Relaxed surfaces of CdCa2Hg3O6 (P-3m1)

Miller indices refer to the conventional cell with roughly a = 3.5 Å, c = 18.8 Å. A slab's termination, or an adsorbate's site, needn't be the most stable one. Unless it was free, the lattice is the bulk crystal's, which may come from another functional.

A (01-12) slab (8 Ca, 4 Cd, 12 Hg and 24 O atoms), relaxed in r2SCAN:
48
Lattice="3.547 0 0 0 19.6639 0 0 0 25.0243" pbc="T T F"
O 0 4.046 7.684
O 0 10.677 7.721
O 0 17.292 7.732
Hg 0 8.769 8.127
Hg 0 2.157 8.161
Ca 1.773 5.364 8.179
Ca 1.773 11.986 8.24
Hg 0 15.388 8.201
Cd 1.773 18.507 8.345
O 0 6.851 8.588
O 0 0.258 8.719
O 0 13.474 8.676
O 1.773 5.116 10.465
O 1.773 11.707 10.517
O 1.773 18.271 10.627
Hg 1.773 3.235 11.039
Ca 0 6.545 10.988
Hg 1.773 9.822 11.062
Ca 0 13.118 11.075
Cd 0 19.659 11.084
Hg 1.773 16.382 11.174
O 1.773 1.355 11.623
O 1.773 7.941 11.611
O 1.773 14.496 11.706
O 0 6.127 13.318
O 0 12.683 13.413
O 0 19.268 13.401
Cd 1.773 0.964 13.94
Hg 0 4.241 13.851
Ca 1.773 7.505 13.949
Hg 0 10.802 13.963
Ca 1.773 14.078 14.037
Hg 0 17.389 13.986
O 0 2.353 14.398
O 0 8.916 14.508
O 0 15.508 14.559
O 1.773 0.702 16.306
O 1.773 7.15 16.349
O 1.773 13.773 16.436
Cd 0 2.116 16.679
Hg 1.773 5.235 16.823
Ca 0 8.638 16.784
Ca 0 15.26 16.845
Hg 1.773 11.854 16.898
Hg 1.773 18.467 16.864
O 1.773 3.331 17.292
O 1.773 9.947 17.303
O 1.773 16.578 17.34
